Relaxed crystal structures

Ca4NiCo3Si8O24 (P1), relaxed in r2SCAN+U:
{"group": "P1", "cell": {"a": 5.258, "b": 6.63, "c": 13.252, "alpha": 90.74, "beta": 101.33, "gamma": 101.54}, "sites": [["Ca", "1a", 0, 0, 0], ["Ca", "1a", 0.2006, 0.4046, 0.7028], ["Ca", "1a", 0.4987, 1.0004, 0.5007], ["Ca", "1a", 0.7019, 0.4031, 0.2017], ["Ni", "1a", 0.3963, 0.7936, 0.8971], ["Co", "1a", 0.3042, 0.6094, 0.3046], ["Co", "1a", 0.8039, 0.6095, 0.8054], ["Co", "1a", 0.8965, 0.7946, 0.3976], ["Si", "1a", 0.0608, 0.5082, 0.0408], ["Si", "1a", 0.1421, 0.8974, 0.6623], ["Si", "1a", 0.235, 0.0814, 0.2536], ["Si", "1a", 0.4664, 0.3217, 0.9485], ["Si", "1a", 0.5583, 0.5078, 0.5414], ["Si", "1a", 0.6418, 0.8955, 0.1602], ["Si", "1a", 0.7327, 0.0818, 0.7549], ["Si", "1a", 0.9655, 0.3221, 0.4486], ["O", "1a", 0.062, 0.6746, 0.9538], ["O", "1a", 0.0828, 0.5916, 0.1559], ["O", "1a", 0.1177, 0.8137, 0.5471], ["O", "1a", 0.1467, 0.7322, 0.7498], ["O", "1a", 0.2331, 0.9085, 0.3372], ["O", "1a", 0.2701, 0.333, 0.5174], ["O", "1a", 0.2899, 0.3691, 0.0362], ["O", "1a", 0.3348, 0.0908, 0.907], ["O", "1a", 0.3674, 0.3122, 0.2949], ["O", "1a", 0.4121, 0.0334, 0.1663], ["O", "1a", 0.4293, 0.0732, 0.6857], ["O", "1a", 0.4663, 0.4974, 0.8662], ["O", "1a", 0.5565, 0.6741, 0.4546], ["O", "1a", 0.5826, 0.5902, 0.6569], ["O", "1a", 0.6172, 0.8138, 0.0446], ["O", "1a", 0.6441, 0.7295, 0.2473], ["O", "1a", 0.7279, 0.9071, 0.8377], ["O", "1a", 0.7719, 0.334, 0.0167], ["O", "1a", 0.7887, 0.3701, 0.536], ["O", "1a", 0.8326, 0.0914, 0.4073], ["O", "1a", 0.8674, 0.3121, 0.7966], ["O", "1a", 0.9102, 0.0336, 0.6677], ["O", "1a", 0.9305, 0.0702, 0.1846], ["O", "1a", 0.9675, 0.4955, 0.3653]]}

Cu3Ni2SbO6 (C2/m), relaxed in r2SCAN+U:
{"group": "C2/m", "cell": {"a": 5.299, "b": 9.18, "c": 6.025, "beta": 107.23}, "sites": [["Sb", "2a", 0, 0, 0], ["Ni", "4g", 0, 0.3333, 0], ["Cu", "2d", 0, 0.5, 0.5], ["Cu", "4h", 0, 0.1592, 0.5], ["O", "4i", 0.383, 0, 0.1804], ["O", "8j", 0.8997, 0.1612, 0.1803]]}

Cu2NiMn3O8 (P4332), relaxed in r2SCAN+U:
{"group": "P4_332", "cell": {"a": 8.284}, "sites": [["Cu", "8c", 0.0037, 0.0037, 0.0037], ["Ni", "4b", 0.625, 0.625, 0.625], ["Mn", "12d", 0.125, 0.3771, 0.8729], ["O", "8c", 0.3859, 0.3859, 0.3859], ["O", "24e", 0.1461, 0.8585, 0.1271]]}

Cu2NiTi3O8 (P4332), relaxed in r2SCAN+U:
{"group": "P4_332", "cell": {"a": 8.433}, "sites": [["Cu", "8c", -0.0002, -0.0002, -0.0002], ["Ni", "4b", 0.625, 0.625, 0.625], ["Ti", "12d", 0.125, 0.3706, 0.8794], ["O", "8c", 0.3893, 0.3893, 0.3893], ["O", "24e", 0.1417, 0.8586, 0.1286]]}

Cu5NiMn6O16 (C2221), relaxed in r2SCAN+U:
{"group": "C222_1", "cell": {"a": 11.827, "b": 11.739, "c": 8.205}, "sites": [["Ni", "4a", 0.6243, 0, 0], ["Cu", "4b", 0, 0.8772, 0.25], ["Cu", "8c", 0.8767, 0.8789, 0.8832], ["Cu", "8c", 0.8789, 0.3747, 0.8717], ["Mn", "4a", 0.1295, 0, 0], ["Mn", "4b", 0, 0.3722, 0.25], ["Mn", "8c", 0.747, 0.1261, 0.7474], ["Mn", "8c", 0.1267, 0.2496, 0.0004], ["O", "8c", 0.8765, 0.2606, 0.2602], ["O", "8c", 0.2607, 0.3745, 0.4901], ["O", "8c", 0.519, 0.3775, 1.0096], ["O", "8c", 0.8596, 0.0095, 0.7349], ["O", "8c", 0.2393, 0.3682, 0.0204], ["O", "8c", 0.3786, 0.0197, 0.7495], ["O", "8c", 0.0123, 0.3655, 0.0143], ["O", "8c", 0.8622, 0.2419, 0.7306]]}

LiCuNiMn3O8 (P213), relaxed in r2SCAN+U:
{"group": "P2_13", "cell": {"a": 8.229}, "sites": [["Cu", "4a", 0.0049, 0.0049, 0.0049], ["Li", "4a", 0.2468, 0.2468, 0.2468], ["Ni", "4a", 0.6239, 0.6239, 0.6239], ["Mn", "12b", 0.1246, 0.3791, 0.8722], ["O", "4a", 0.3851, 0.3851, 0.3851], ["O", "4a", 0.8647, 0.8647, 0.8647], ["O", "12b", 0.1483, 0.8582, 0.1263], ["O", "12b", 0.3929, 0.1013, 0.1246]]}

Cu4NiMn7O16 (C2221), relaxed in r2SCAN+U:
{"group": "C222_1", "cell": {"a": 11.666, "b": 11.662, "c": 8.508}, "sites": [["Ni", "4a", 0.6248, 0, 0], ["Mn", "4b", 0, 0.8722, 0.25], ["Cu", "8c", 0.8741, 0.8766, 0.8773], ["Cu", "8c", 0.8777, 0.3774, 0.8752], ["Mn", "4a", 0.1276, 0, 0], ["Mn", "4b", 0, 0.3736, 0.25], ["Mn", "8c", 0.75, 0.1266, 0.7527], ["Mn", "8c", 0.1259, 0.2494, 0.0037], ["O", "8c", 0.8735, 0.2597, 0.2631], ["O", "8c", 0.26, 0.3741, 0.482], ["O", "8c", 0.5184, 0.3746, 0.998], ["O", "8c", 0.8725, 0.0186, 0.7534], ["O", "8c", 0.241, 0.3668, 0.0192], ["O", "8c", 0.3754, 0.0166, 0.7447], ["O", "8c", 0.0097, 0.3663, 0.0215], ["O", "8c", 0.8746, 0.2421, 0.7302]]}

NiCr2O4 (I41/amd), relaxed in r2SCAN+U:
{"group": "I4_1/amd", "origin": 2, "cell": {"a": 5.858, "c": 8.429}, "sites": [["Ni", "4a", 0, 0.75, 0.125], ["Cr", "8d", 0, 0, 0.5], ["O", "16h", 0, 0.4801, 0.2638]]}

Cu2NiMn3O8 (Cm), relaxed in r2SCAN+U:
{"group": "Cm", "cell": {"a": 10.656, "b": 5.767, "c": 5.753, "beta": 124.52}, "sites": [["Mn", "2a", 0.125, 0, 0.125], ["Cu", "2a", 0.34, 0, 0.8045], ["Mn", "4b", 0.4834, 0.248, 0.4623], ["Cu", "2a", 0.7326, 0, 0.4623], ["Ni", "2a", 0.7335, 0, -0.039], ["O", "4b", 0.2646, 0.2755, 0.2622], ["O", "4b", 0.7025, 0.2281, 0.659], ["O", "2a", 0.007, 0, 0.702], ["O", "2a", 0.4588, 0, 0.2201], ["O", "2a", 0.9698, 0, 0.2234], ["O", "2a", 0.4945, 0, 0.6994]]}

Cu2NiMn3O8 (C2/m), relaxed in r2SCAN+U:
{"group": "C2/m", "cell": {"a": 10.103, "b": 5.792, "c": 6.488, "beta": 119.2}, "sites": [["Ni", "2a", 0, 0, 0], ["Mn", "2b", 0, 0.5, 0], ["Mn", "4e", 0.25, 0.25, 0], ["Cu", "4f", 0.25, 0.25, 0.5], ["O", "8j", 0.1436, 0.2626, 0.1804], ["O", "4i", 0.8768, 0, 0.1662], ["O", "4i", 0.3889, 0, 0.1698]]}
